Relaxed crystal structures

VMo4Si3 (I4/mcm), relaxed in r2SCAN:
{"group": "I4/mcm", "cell": {"a": 9.611, "c": 4.809}, "sites": [["V", "4b", 0, 0.5, 0.25], ["Mo", "16k", 0.0784, 0.2257, 0], ["Si", "4a", 0, 0, 0.25], ["Si", "8h", 0.1625, 0.6625, 0]]}

Mo6Ni7 (R-3m), relaxed in r2SCAN:
{"group": "R-3m", "cell": {"a": 4.726, "c": 25.501}, "sites": [["Mo", "6c", 0, 0, 0.167], ["Mo", "6c", 0, 0, 0.3483], ["Mo", "6c", 0, 0, 0.4526], ["Ni", "3a", 0, 0, 0], ["Ni", "18h", 0.1662, 0.8338, 0.7433]]}

Mo5Si3 (I4/mcm), relaxed in r2SCAN:
{"group": "I4/mcm", "cell": {"a": 9.64, "c": 4.895}, "sites": [["Mo", "4b", 0, 0.5, 0.25], ["Mo", "16k", 0.0768, 0.2239, 0], ["Si", "4a", 0, 0, 0.25], ["Si", "8h", 0.1672, 0.6672, 0]]}
